Relaxed structures: Fm-3m Pd(111) on Pm-3m YAg(110)

11 cells of Pd(111) on 4 of YAg(110), with [2-31] along [001]; the film is strained by +4.2% and −2.2% in the plane and −0.7% along its normal. The learned potential PET-MAD placed the film on the substrate, for up to three pairs of terminations. DFT then relaxed up to 6 Å on each side of the interface, with the rest of the substrate held and the rest of the film rigid, and the same atoms of each slab alone.

The interface (Ag20Pd66Y20), relaxed in r2SCAN+rVV10:
106
Lattice="7.22 0 0 0 10.2106 0 0 0 38.4" pbc="T T F"
Y 0.001 5.102 7.379
Y 3.611 5.102 7.379
Y 0.001 10.208 7.379
Y 3.611 10.208 7.379
Ag 1.804 2.549 7.595
Ag 5.414 2.549 7.595
Ag 1.804 7.654 7.595
Ag 5.414 7.654 7.595
Ag 1.806 5.102 9.851
Ag 5.416 5.102 9.851
Ag 1.806 10.207 9.851
Ag 5.416 10.207 9.851
Y 3.609 2.548 9.959
Y 7.219 2.548 9.959
Y 3.609 7.653 9.959
Y 7.219 7.653 9.959
Y 0 0 12.492
Y 3.61 0 12.492
Ag 1.805 2.553 12.492
Ag 5.415 2.553 12.492
Y 0 5.105 12.492
Y 3.61 5.105 12.492
Ag 1.805 7.658 12.492
Ag 5.415 7.658 12.492
Y 3.575 2.544 15.017
Y 7.189 2.542 14.955
Ag 1.813 5.123 15.037
Y 0.013 7.652 14.98
Y 3.635 7.668 14.967
Ag 5.407 10.202 15.049
Ag 1.816 0.011 15.114
Ag 5.379 5.072 15.097
Ag 5.582 2.693 17.45
Ag 2.04 7.593 17.422
Ag 1.505 2.44 17.454
Ag 5.262 7.638 17.474
Y 3.526 4.988 17.722
Y 7.199 5.245 17.668
Y 0.013 9.944 17.71
Y 3.69 0.189 17.764
Pd 0.029 3.471 19.718
Pd 3.768 7.313 19.741
Pd 2.703 2.68 19.819
Pd 1.824 5.464 19.784
Pd 6.398 6.486 19.836
Pd 1.177 8.279 19.838
Pd 5.734 9.167 19.831
Pd 0.667 0.878 19.906
Pd 5.226 1.618 19.859
Pd 4.732 4.391 19.873
Pd 3.144 10.068 20.162
Pd 3.52 5.707 22.043
Pd 6.776 2.044 22.138
Pd 4.178 2.937 22.127
Pd 1.543 3.885 22.054
Pd 6.173 4.804 22.104
Pd 0.842 6.662 22.099
Pd 5.428 7.605 22.123
Pd 0.219 9.454 22.111
Pd 4.835 0.165 22.204
Pd 2.168 1.161 22.223
Pd 2.821 8.433 22.177
Pd 3.143 4.175 24.32
Pd 0.52 5.091 24.33
Pd 5.111 6.019 24.329
Pd 2.486 6.919 24.338
Pd 7.08 7.879 24.338
Pd 6.445 0.456 24.363
Pd 3.805 1.395 24.383
Pd 1.164 2.351 24.365
Pd 5.762 3.255 24.351
Pd 4.452 8.8 24.372
Pd 1.834 9.732 24.36
Pd 0.803 0.746 26.556
Pd 5.397 1.674 26.556
Pd 2.772 2.602 26.556
Pd 0.147 3.53 26.556
Pd 4.741 4.459 26.556
Pd 2.116 5.387 26.556
Pd 6.71 6.315 26.556
Pd 4.085 7.244 26.556
Pd 1.459 8.172 26.556
Pd 6.054 9.1 26.556
Pd 3.428 10.028 26.556
Pd 5.043 0.11 28.752
Pd 2.418 1.038 28.752
Pd 7.012 1.966 28.752
Pd 4.387 2.895 28.752
Pd 1.761 3.823 28.752
Pd 6.356 4.751 28.752
Pd 3.73 5.679 28.752
Pd 1.105 6.608 28.752
Pd 5.699 7.536 28.752
Pd 3.074 8.464 28.752
Pd 0.449 9.392 28.752
Pd 6.664 0.393 30.98
Pd 4.039 1.322 30.98
Pd 1.413 2.25 30.98
Pd 6.008 3.178 30.98
Pd 3.382 4.106 30.98
Pd 0.757 5.035 30.98
Pd 5.352 5.963 30.98
Pd 2.726 6.891 30.98
Pd 0.101 7.819 30.98
Pd 4.695 8.748 30.98
Pd 2.07 9.676 30.98

The strained slab of Fm-3m Pd(111) alone (Pd66), relaxed in r2SCAN+rVV10:
66
Lattice="7.22 0 0 0 10.2106 0 0 0 25.6" pbc="T T F"
Pd 0.539 0.807 7.268
Pd 5.135 1.732 7.269
Pd 2.507 2.662 7.271
Pd 7.103 3.59 7.271
Pd 4.479 4.517 7.27
Pd 1.854 5.444 7.27
Pd 6.448 6.373 7.27
Pd 3.822 7.302 7.269
Pd 1.198 8.228 7.269
Pd 5.793 9.158 7.27
Pd 3.163 10.091 7.273
Pd 4.797 0.165 9.5
Pd 2.168 1.094 9.502
Pd 6.764 2.021 9.501
Pd 4.139 2.949 9.5
Pd 1.513 3.878 9.502
Pd 6.108 4.807 9.502
Pd 3.483 5.734 9.501
Pd 0.858 6.662 9.501
Pd 5.452 7.592 9.499
Pd 2.827 8.519 9.501
Pd 0.203 9.446 9.502
Pd 6.414 0.457 11.703
Pd 3.79 1.385 11.702
Pd 1.163 2.312 11.703
Pd 5.758 3.243 11.703
Pd 3.131 4.169 11.703
Pd 0.507 5.1 11.704
Pd 5.101 6.027 11.703
Pd 2.477 6.955 11.703
Pd 7.071 7.882 11.703
Pd 4.446 8.811 11.702
Pd 1.821 9.739 11.704
Pd 0.805 0.752 13.908
Pd 5.4 1.68 13.908
Pd 2.775 2.608 13.908
Pd 0.149 3.537 13.908
Pd 4.744 4.465 13.908
Pd 2.118 5.393 13.908
Pd 6.713 6.321 13.908
Pd 4.087 7.25 13.908
Pd 1.462 8.178 13.908
Pd 6.056 9.106 13.908
Pd 3.431 10.034 13.908
Pd 5.046 0.116 16.104
Pd 2.42 1.044 16.104
Pd 7.015 1.972 16.104
Pd 4.389 2.901 16.104
Pd 1.764 3.829 16.104
Pd 6.358 4.757 16.104
Pd 3.733 5.685 16.104
Pd 1.107 6.614 16.104
Pd 5.702 7.542 16.104
Pd 3.076 8.47 16.104
Pd 0.451 9.398 16.104
Pd 6.667 0.399 18.332
Pd 4.041 1.328 18.332
Pd 1.416 2.256 18.332
Pd 6.01 3.184 18.332
Pd 3.385 4.112 18.332
Pd 0.759 5.041 18.332
Pd 5.354 5.969 18.332
Pd 2.729 6.897 18.332
Pd 0.103 7.825 18.332
Pd 4.698 8.754 18.332
Pd 2.072 9.682 18.332
